Relaxed surfaces of Pt5Fe4 (I4/mmm)

Miller indices refer to the conventional cell with roughly a = 8.2 Å, c = 3.8 Å. A slab's termination, or an adsorbate's site, needn't be the most stable one. Unless it was free, the lattice is the bulk crystal's, which may come from another functional.

A (301) slab with O added as an adsorbate (16 Fe, 1 O and 20 Pt atoms, net moment 57.8 μB), relaxed in RPBE with the first 18 atoms held:
37
Lattice="8.2126 0 0 4.0347 7.1532 0 0 0 21.0535" pbc="T T F"
Pt 1.386 0.809 5.913
Pt 6.803 0.801 5.938
Pt 5.324 3.11 5.919
Pt 4.04 5.532 5.938
Pt 9.411 5.497 5.927
Fe 4.115 0.758 6.011
Fe 8.108 3.118 5.975
Fe 2.682 3.212 6.011
Fe 6.699 5.53 5.975
Fe 5.413 1.57 8.099
Fe 8.166 1.568 8.104
Fe 4.027 3.943 8.099
Pt 6.749 3.942 8.079
Fe 5.377 6.342 8.104
Pt 2.674 1.562 8.153
Pt 9.535 3.892 8.19
Pt 8.074 6.393 8.19
Pt 10.887 6.359 8.253
Pt 4.065 2.374 10.274
Pt 0.01 0.006 10.41
Fe 2.748 0.003 10.424
Pt 6.863 2.322 10.374
Fe 1.353 2.392 10.424
Pt 5.394 4.837 10.374
Pt 8.202 4.79 10.473
Fe 10.913 4.794 10.455
Fe 9.537 7.15 10.455
Pt 1.384 0.808 12.585
Pt 4.12 0.804 12.593
Fe 6.846 0.859 12.637
Pt 2.724 3.194 12.593
Pt 5.54 3.236 12.625
Fe 8.251 3.179 12.558
Fe 4.111 5.541 12.637
Fe 6.822 5.625 12.558
Pt 9.507 5.552 12.668
O 11.106 6.486 13.748

A (301) slab with O added as an adsorbate (16 Fe, 1 O and 20 Pt atoms, net moment 58.1 μB), relaxed in RPBE with the first 18 atoms held:
37
Lattice="8.2126 0 0 4.0347 7.1532 0 0 0 21.0535" pbc="T T F"
Pt 1.386 0.809 5.913
Pt 6.803 0.801 5.938
Pt 5.324 3.11 5.919
Pt 4.04 5.532 5.938
Pt 9.411 5.497 5.927
Fe 4.115 0.758 6.011
Fe 8.108 3.118 5.975
Fe 2.682 3.212 6.011
Fe 6.699 5.53 5.975
Fe 5.413 1.57 8.099
Fe 8.166 1.568 8.104
Fe 4.027 3.943 8.099
Pt 6.749 3.942 8.079
Fe 5.377 6.342 8.104
Pt 2.674 1.562 8.153
Pt 9.535 3.892 8.19
Pt 8.074 6.393 8.19
Pt 10.887 6.359 8.253
Pt 4.045 2.388 10.289
Fe 5.489 0.013 10.424
Pt 8.214 0.007 10.41
Pt 6.853 2.319 10.387
Fe 9.547 2.376 10.431
Pt 5.396 4.824 10.36
Fe 10.895 4.783 10.423
Fe 6.775 7.147 10.425
Pt 8.19 4.761 10.479
Fe 4.062 5.558 12.538
Fe 6.86 5.685 12.527
Pt 1.362 0.769 12.602
Pt 4.122 0.797 12.57
Pt 2.672 3.24 12.577
Pt 9.658 5.672 12.601
Fe 6.835 0.855 12.711
Fe 8.249 3.285 12.7
Pt 5.448 3.367 12.721
O 7.037 2.387 13.821

A (301) slab with CO added as an adsorbate (1 C, 16 Fe, 1 O and 20 Pt atoms, net moment 57 μB), relaxed in RPBE with the first 18 atoms held:
38
Lattice="8.2126 0 0 4.0347 7.1532 0 0 0 21.0535" pbc="T T F"
Pt 1.386 0.809 5.913
Pt 6.803 0.801 5.938
Pt 5.324 3.11 5.919
Pt 4.04 5.532 5.938
Pt 9.411 5.497 5.927
Fe 4.115 0.758 6.011
Fe 8.108 3.118 5.975
Fe 2.682 3.212 6.011
Fe 6.699 5.53 5.975
Fe 5.413 1.57 8.099
Fe 8.166 1.568 8.104
Fe 4.027 3.943 8.099
Pt 6.749 3.942 8.079
Fe 5.377 6.342 8.104
Pt 2.674 1.562 8.153
Pt 9.535 3.892 8.19
Pt 8.074 6.393 8.19
Pt 10.887 6.359 8.253
Pt 4.046 2.375 10.302
Pt 0.018 0.011 10.398
Pt 6.849 2.33 10.352
Fe 2.694 4.774 10.435
Pt 5.399 4.826 10.354
Fe 9.516 7.148 10.431
Fe 9.533 2.39 10.463
Pt 8.179 4.764 10.473
Fe 6.768 7.15 10.453
Fe 6.798 0.812 12.502
Fe 4.052 5.523 12.52
Pt 1.301 0.78 12.64
Pt 4.097 0.773 12.598
Pt 2.666 3.199 12.604
Fe 6.87 5.625 12.579
Pt 9.632 5.629 12.61
Pt 5.481 3.23 12.738
Fe 8.206 3.258 12.718
C 6.848 3.586 14.167
O 6.902 3.754 15.342

A (301) slab with CO added as an adsorbate (1 C, 16 Fe, 1 O and 20 Pt atoms, net moment 56.5 μB), relaxed in RPBE with the first 18 atoms held:
38
Lattice="8.2126 0 0 4.0347 7.1532 0 0 0 21.0535" pbc="T T F"
Pt 1.386 0.809 5.913
Pt 6.803 0.801 5.938
Pt 5.324 3.11 5.919
Pt 4.04 5.532 5.938
Pt 9.411 5.497 5.927
Fe 4.115 0.758 6.011
Fe 8.108 3.118 5.975
Fe 2.682 3.212 6.011
Fe 6.699 5.53 5.975
Fe 5.413 1.57 8.099
Fe 8.166 1.568 8.104
Fe 4.027 3.943 8.099
Pt 6.749 3.942 8.079
Fe 5.377 6.342 8.104
Pt 2.674 1.562 8.153
Pt 9.535 3.892 8.19
Pt 8.074 6.393 8.19
Pt 10.887 6.359 8.253
Pt 4.038 2.365 10.305
Pt 5.395 4.836 10.347
Pt 0.008 0.008 10.397
Pt 6.854 2.331 10.365
Fe 10.9 4.773 10.442
Fe 6.77 7.148 10.447
Fe 9.539 2.376 10.455
Pt 8.187 4.766 10.468
Fe 9.526 7.146 10.458
Fe 4.035 5.513 12.524
Pt 1.323 0.734 12.627
Pt 4.104 0.768 12.614
Fe 6.803 0.827 12.559
Pt 2.646 3.195 12.594
Pt 5.455 3.242 12.619
Fe 8.155 3.208 12.598
Fe 6.828 5.606 12.565
Pt 9.616 5.627 12.625
C 7.946 2.973 14.381
O 7.852 2.873 15.537

A (301) slab (16 Fe and 20 Pt atoms, net moment 57.7 μB), relaxed in RPBE with the first 18 atoms held:
36
Lattice="8.2126 0 0 4.0347 7.1532 0 0 0 21.0535" pbc="T T F"
Pt 1.386 0.809 5.913
Pt 6.803 0.801 5.938
Pt 5.324 3.11 5.919
Pt 4.04 5.532 5.938
Pt 9.411 5.497 5.927
Fe 4.115 0.758 6.011
Fe 8.108 3.118 5.975
Fe 2.682 3.212 6.011
Fe 6.699 5.53 5.975
Fe 5.413 1.57 8.099
Fe 8.166 1.568 8.104
Fe 4.027 3.943 8.099
Pt 6.749 3.942 8.079
Fe 5.377 6.342 8.104
Pt 2.674 1.562 8.153
Pt 9.535 3.892 8.19
Pt 8.074 6.393 8.19
Pt 10.887 6.359 8.253
Pt 4.05 2.365 10.297
Pt 0.01 0.005 10.402
Fe 2.733 0.005 10.445
Pt 6.862 2.328 10.36
Fe 1.348 2.377 10.445
Pt 5.4 4.832 10.361
Fe 5.488 0.001 10.453
Fe 2.697 4.778 10.453
Pt 8.186 4.78 10.467
Fe 6.787 0.81 12.542
Fe 4.041 5.511 12.542
Pt 1.304 0.761 12.639
Pt 4.1 0.768 12.617
Pt 2.684 3.191 12.617
Pt 5.525 3.225 12.621
Fe 8.236 3.193 12.571
Fe 6.828 5.604 12.571
Pt 9.607 5.61 12.632
